Relaxed structures from a DFT study of an extra H atom in amorphous Ru50Ta50

They can include metastable forms, forms that only their symmetry keeps from distorting, and reference structures, such as a clean host or a free molecule. Many lattices were held, and may come from another functional. Learned potentials proposed many of the starting structures, and made any amorphous part.

A cell of the glass with one added H atom (1 H, 50 Ru and 50 Ta atoms), relaxed in r2SCAN:
101
Lattice="11.4335 -0.0151 0.0539 -0.0152 12.0234 -0.1531 0.0526 -0.1505 11.7445" pbc="T T T"
Ta 7.977 1.407 0.276
Ta 3.46 10.941 0.366
Ru 5.718 0.339 0.464
Ru 1.935 8.404 0.514
Ru 8.151 10.763 0.464
Ru 3.437 2.031 0.637
Ru 11.324 6.374 0.689
Ta 9.95 8.761 0.784
Ru 7.258 8.209 0.991
Ru 0.743 10.591 0.974
Ru 4.148 4.953 1.054
Ta 4.378 8.026 1.199
Ta 10.234 0.006 1.514
Ru 0.484 2.226 1.642
Ta 8.743 6.066 1.673
Ta 5.705 2.786 1.778
Ru 9.015 2.966 2.005
Ru 6.228 5.985 2.038
Ta 2.162 6.227 2.138
Ta 5.887 10.556 2.326
Ta 11.314 4.523 2.479
Ru 3.175 9.96 2.657
Ta 2.805 3.323 2.835
Ta 1.607 0.221 2.867
Ru 4.26 0.638 2.938
Ta 0.613 8.662 2.931
Ru 8.069 0.139 3.05
Ta 8.732 9.432 2.993
Ru 5.615 8.227 3.448
Ru 10.217 7.038 3.504
Ta 7.168 4.319 3.563
Ru 10.777 10.935 3.643
Ta 10.351 1.643 3.878
Ta 4.494 5.692 3.933
Ru 3.134 7.872 4.314
Ru 1.267 5.641 4.383
Ru 9.852 4.349 4.451
Ru 0.925 2.868 4.59
Ru 5.197 2.923 4.59
Ta 7.717 7.055 4.609
H 1.686 -0.049 4.832
Ta 6.056 0.503 4.82
Ru 8.043 2.208 4.791
Ru 7.146 10.026 4.769
Ta 1.842 10.065 5.106
Ru 4.371 10.567 5.101
Ta 3.103 1.248 5.213
Ta 8.813 11.814 5.497
Ru 3.01 4.011 5.648
Ta 10.325 9.168 5.58
Ru 0.903 7.751 5.978
Ru 9.839 6.396 6.055
Ta 5.417 8.228 6.079
Ta 0.246 0.293 6.151
Ta 8.028 4.441 6.235
Ru 5.63 5.344 6.212
Ru 10.132 2.428 6.54
Ta 3.087 6.341 6.51
Ta 0.375 4.723 6.761
Ru 8.048 8.6 6.832
Ru 4.833 0.889 7.237
Ru 1.779 2.141 7.171
Ta 7.184 1.93 7.318
Ru 3.296 8.959 7.325
Ta 6.634 10.983 7.428
Ta 4.518 3.409 7.615
Ta 2.821 11.528 7.616
Ta 0.671 9.697 7.808
Ta 7.305 6.609 7.998
Ru 9.705 10.329 8.053
Ta 10.313 7.357 8.189
Ta 9.5 0.796 8.415
Ru 2.326 4.475 8.615
Ru 1.69 7.163 8.577
Ta 9.367 4.566 8.661
Ru 4.559 6.313 8.697
Ru 0.53 0.232 8.809
Ru 5.955 8.806 8.758
Ru 6.58 4.254 8.897
Ta 0.259 2.834 9.137
Ru 2.994 1.863 9.505
Ru 4.571 11.217 9.528
Ru 7.444 11.615 9.716
Ru 8.309 2.475 9.812
Ru 11.458 5.36 9.827
Ta 8.339 8.783 9.905
Ta 5.707 1.616 9.998
Ta 3.717 8.505 10.018
Ru 1.803 10.271 10.127
Ta 4.396 4.036 10.444
Ta 0.223 8.116 10.428
Ta 10.364 10.869 10.51
Ru 9.022 6.497 10.706
Ta 2.591 6.163 10.886
Ta 6.127 6.563 10.88
Ru 10.568 1.531 11.185
Ta 5.986 9.658 11.199
Ta 1.532 0.665 11.269
Ta 9.893 3.979 11.55
Ru 7.059 4.105 11.64
Ta 1.582 3.747 11.677

A cell of the glass with one added H atom (1 H, 50 Ru and 50 Ta atoms), relaxed in r2SCAN:
101
Lattice="11.7462 -0.0309 0.1008 -0.0328 11.5284 0.1656 0.1004 0.1648 11.9206" pbc="T T T"
Ta 6.102 8.807 0.187
Ta 9.927 0.421 0.273
Ru 8.428 7.547 0.333
Ta 3.664 4.212 0.486
Ta 6.308 5.867 0.611
Ru 10.543 9.254 0.579
Ta 10.677 6.285 0.709
Ru 8.518 3.456 0.765
Ru 1.789 2.546 0.958
Ru 11.365 3.828 0.964
Ru 4.474 1.426 1.163
Ta 3.407 7.686 1.182
Ta 7.216 1.031 1.463
Ru 7.968 10.061 1.702
Ru 6.014 3.523 1.993
Ru 0.625 7.607 2
Ta 4.963 10.505 2.139
Ru 11.535 0.988 2.278
Ta 1.522 5.24 2.5
Ru 6.596 7.734 2.525
Ta 0.086 10.064 2.533
Ru 2.608 9.601 2.639
Ta 2.544 0.661 2.684
Ta 8.022 5.121 2.747
Ta 9.875 2.896 2.825
Ta 9.429 8.046 2.773
Ru 3.401 3.332 2.99
Ta 4.653 5.651 3.108
Ru 10.612 5.519 3.327
Ta 9.382 11.435 3.494
Ta 5.19 1.587 3.81
Ru 0.498 3.074 3.753
Ru 2.713 7.18 3.849
Ru 7.817 2.118 3.914
Ru 6.633 11.087 4.051
Ta 4.928 8.506 4.374
Ta 0.122 7.612 4.493
Ru 5.867 4.017 4.67
Ta 0.605 0.283 4.781
Ta 7.055 6.41 4.882
Ta 7.957 9.153 4.851
Ru 3.854 11.002 4.859
Ru 2.734 1.954 5.093
Ru 2.211 4.695 5.065
Ru 1.814 9.416 5.205
Ru 10.558 9.763 5.187
Ru 8.672 4.379 5.42
Ru 9.433 7.153 5.602
Ta 11.355 4.877 5.713
Ta 10.039 2.221 5.758
Ru 4.522 6.348 5.768
Ru 8.692 0.088 5.98
H 5.164 9.002 6.333
Ta 7.081 2.273 6.396
Ta 2.077 6.784 6.537
Ru 4.74 1.297 6.556
Ta 6.114 10.684 6.563
Ta 0.949 2.507 6.742
Ta 3.978 3.954 6.72
Ru 6.486 4.857 7.148
Ta 6.598 7.851 7.082
Ru 2.19 11.441 7.118
Ta 0.347 9.175 7.303
Ru 11.154 11.514 7.312
Ta 3.493 9.116 7.384
Ru 11.358 6.695 7.733
Ta 8.809 6.031 7.846
Ta 9.048 9.366 7.767
Ru 1.551 4.752 8.049
Ru 2.975 2.185 8.296
Ta 10.663 3.828 8.326
Ru 7.173 0.528 8.399
Ta 4.439 6.438 8.419
Ru 8.227 3.323 8.668
Ta 9.643 0.974 8.752
Ta 5.549 2.529 8.87
Ru 4.29 11.363 8.928
Ru 6.325 9.561 9.032
Ru 0.62 1.257 9.257
Ta 1.745 7.409 9.466
Ta 1.869 10.563 9.491
Ru 6.417 5.18 9.706
Ru 3.669 4.382 9.755
Ta 7.375 7.515 9.916
Ta 10.356 7.88 10.008
Ru 10.941 10.368 9.96
Ru 11.439 5.582 10.223
Ta 4.151 8.908 10.207
Ta 1.212 3.508 10.433
Ru 10.367 2.828 10.681
Ta 8.847 5.11 10.733
Ta 8.485 10.267 10.675
Ru 7.961 1.598 10.825
Ta 3.429 1.657 10.796
Ru 4.426 6.621 11.059
Ta 5.831 11.616 11.089
Ta 6.105 3.176 11.396
Ru 1.325 8.813 11.496
Ta 1.001 0.22 11.768
Ru 1.825 5.933 11.857
Ru 3.383 10.679 11.935

A cell of the glass with one added H atom (1 H, 50 Ru and 50 Ta atoms), relaxed in r2SCAN:
101
Lattice="11.7586 0.2087 -0.0592 0.2053 11.7459 -0.09 -0.057 -0.0901 11.7183" pbc="T T T"
Ta 1.794 10.808 -0.082
Ta 8.935 11.301 -0.071
Ta 3.066 8.191 -0.001
Ru 1.755 1.898 0.072
Ta 2.675 4.814 0.264
Ru 4.183 0.462 0.482
Ru 10.68 3.722 0.637
Ru 11.233 0.664 0.89
Ta 6.298 2.059 0.952
Ta 7.113 6.745 1.05
Ta 11.08 9.605 1.214
Ru 10.11 6.612 1.309
Ru 4.083 9.971 1.51
Ru 5.1 4.603 1.73
Ta 0.906 6.443 1.722
Ru 6.749 11.088 1.658
Ta 8.202 4.433 1.855
Ta 3.568 2.519 2.016
Ta 8.453 8.938 2.097
Ru 2.111 0.195 2.248
Ta 0.667 2.683 2.292
Ru 1.6 9.063 2.396
Ta 9.687 2.078 2.459
Ta 3.757 6.989 2.529
H 5.723 7.244 2.507
Ru 9.462 11.147 2.648
Ru 2.372 4.574 3.001
Ru 7.39 1.432 3.171
Ta 5.747 9.095 3.173
Ta 0.225 11.321 3.346
Ta 10.783 4.992 3.535
Ru 11.198 7.965 3.496
Ta 4.827 0.462 3.649
Ta 5.861 3.294 3.733
Ru 8.82 6.673 3.669
Ta 6.309 6.161 4.017
Ta 3.096 10.127 4.198
Ru 7.478 10.846 4.3
Ta 1.968 1.609 4.423
Ru 8.51 3.802 4.454
Ta 1.587 6.631 4.531
Ru 11.015 2.064 4.669
Ru 4.138 5.398 4.74
Ta 9.281 8.883 5.013
Ru 10.298 11.2 5.269
Ru 3.823 2.832 5.393
Ru 1.059 4.084 5.396
Ru 6.863 8.239 5.426
Ta 0.738 9.172 5.537
Ta 8.484 1.363 5.573
Ru 5.269 10.339 5.568
Ta 4.109 7.856 5.744
Ru 1.026 11.678 5.958
Ta 8.276 5.766 6.11
Ta 10.921 6.826 6.192
Ru 5.982 1.184 6.293
Ta 10.456 3.838 6.446
Ta 3.369 0.449 6.541
Ta 5.876 3.855 6.656
Ru 7.939 10.595 6.87
Ta 2.891 5.078 7.035
Ru 5.735 6.319 7.12
Ru 1.666 7.436 7.157
Ru 10.65 1.298 7.337
Ru 3.264 9.88 7.431
Ta 1.198 2.356 7.497
Ru 8.243 2.873 7.54
Ta 8.477 8.049 7.709
Ta 10.582 10.01 7.654
Ru 5.941 8.937 7.886
Ru 0.448 5.089 8.011
Ru 4.014 2.495 8.085
Ta 5.713 11.36 8.266
Ru 1.117 11.346 8.431
Ta 9.691 5.737 8.628
Ta 8.591 0.484 8.739
Ta 4.001 7.63 8.809
Ru 7.3 4.772 8.857
Ru 11.241 7.677 8.9
Ru 10.488 3.367 9.299
Ta 1.505 9.047 9.259
Ta 6.24 2.282 9.382
Ta 4.584 4.799 9.38
Ru 1.878 3.423 9.65
Ru 8.035 9.79 9.594
Ta 2.932 0.702 9.706
Ru 2.148 6.269 9.707
Ta 6.762 6.966 9.76
Ta 11.453 1.237 10.127
Ru 4.156 10.022 10.141
Ru 10.965 10.308 10.273
Ru 6.321 0.165 10.701
Ta 11.694 5.421 10.737
Ta 9.306 8.032 10.943
Ta 8.721 2.494 10.984
Ru 4.127 2.9 11.037
Ru 8.908 5.282 11
Ru 6.567 4.2 11.332
Ru 4.75 6.415 11.33
Ru 0.461 7.767 11.394
Ta 6.283 9.188 11.581

A cell of the glass after its guest was taken out (50 Ru and 50 Ta atoms), relaxed in r2SCAN:
100
Lattice="11.7586 0.2087 -0.0592 0.2053 11.7459 -0.09 -0.057 -0.0901 11.7183" pbc="T T T"
Ta 1.786 10.808 -0.07
Ta 8.934 11.288 -0.069
Ta 3.07 8.208 -0.009
Ru 1.751 1.905 0.079
Ta 2.677 4.813 0.258
Ru 4.194 0.468 0.49
Ru 10.699 3.718 0.631
Ru 11.233 0.664 0.89
Ta 6.314 2.066 0.953
Ta 7.059 6.752 1.084
Ta 11.072 9.602 1.23
Ru 10.113 6.592 1.306
Ru 4.088 9.975 1.512
Ru 5.112 4.625 1.732
Ta 0.933 6.446 1.728
Ru 6.753 11.091 1.659
Ta 8.192 4.443 1.851
Ta 3.575 2.52 2.015
Ta 8.447 8.931 2.097
Ru 2.119 0.205 2.253
Ta 0.665 2.674 2.31
Ta 9.658 2.073 2.42
Ru 1.606 9.058 2.396
Ta 3.818 6.995 2.508
Ru 9.448 11.171 2.648
Ru 2.383 4.565 2.993
Ru 7.369 1.432 3.197
Ta 5.749 9.064 3.159
Ta 0.222 11.331 3.337
Ta 10.778 4.992 3.523
Ru 11.208 7.933 3.494
Ta 4.829 0.456 3.651
Ta 5.868 3.312 3.74
Ru 8.814 6.682 3.667
Ta 6.294 6.234 3.981
Ta 3.096 10.126 4.194
Ru 7.464 10.832 4.3
Ta 1.974 1.605 4.432
Ru 8.516 3.792 4.445
Ta 1.601 6.599 4.542
Ru 11.001 2.065 4.652
Ru 4.148 5.397 4.726
Ta 9.288 8.888 5.006
Ru 10.285 11.207 5.266
Ru 3.828 2.83 5.402
Ru 1.058 4.072 5.395
Ru 6.864 8.251 5.44
Ta 0.713 9.163 5.493
Ta 8.476 1.365 5.585
Ru 5.257 10.34 5.566
Ta 4.115 7.853 5.733
Ru 1.02 11.671 5.949
Ta 8.264 5.757 6.087
Ta 10.911 6.827 6.188
Ru 5.981 1.186 6.307
Ta 10.455 3.835 6.439
Ta 3.365 0.441 6.549
Ta 5.874 3.851 6.665
Ru 7.94 10.586 6.874
Ta 2.891 5.083 7.032
Ru 5.715 6.318 7.124
Ru 1.649 7.449 7.141
Ru 10.657 1.298 7.334
Ru 3.273 9.872 7.447
Ta 1.201 2.354 7.502
Ru 8.25 2.865 7.561
Ta 10.584 10.001 7.646
Ta 8.473 8.034 7.706
Ru 5.941 8.932 7.9
Ru 0.452 5.094 8.002
Ru 4.021 2.492 8.092
Ta 5.717 11.357 8.272
Ru 1.118 11.352 8.427
Ta 9.694 5.727 8.621
Ta 8.602 0.473 8.741
Ru 7.3 4.794 8.847
Ta 3.991 7.626 8.799
Ru 11.24 7.676 8.907
Ru 10.501 3.369 9.295
Ta 1.5 9.051 9.258
Ta 6.25 2.284 9.385
Ta 4.584 4.797 9.375
Ru 1.882 3.425 9.648
Ru 8.043 9.78 9.595
Ta 2.925 0.702 9.712
Ru 2.139 6.276 9.708
Ta 6.756 6.975 9.779
Ta 11.453 1.233 10.129
Ru 4.155 10.029 10.145
Ru 10.968 10.308 10.272
Ru 6.331 0.165 10.703
Ta 11.698 5.433 10.735
Ta 8.733 2.494 10.987
Ru 4.131 2.899 11.045
Ru 8.915 5.27 11.003
Ta 9.303 8.027 10.97
Ru 6.564 4.213 11.319
Ru 4.742 6.407 11.339
Ru 0.458 7.779 11.402
Ta 6.279 9.191 11.591
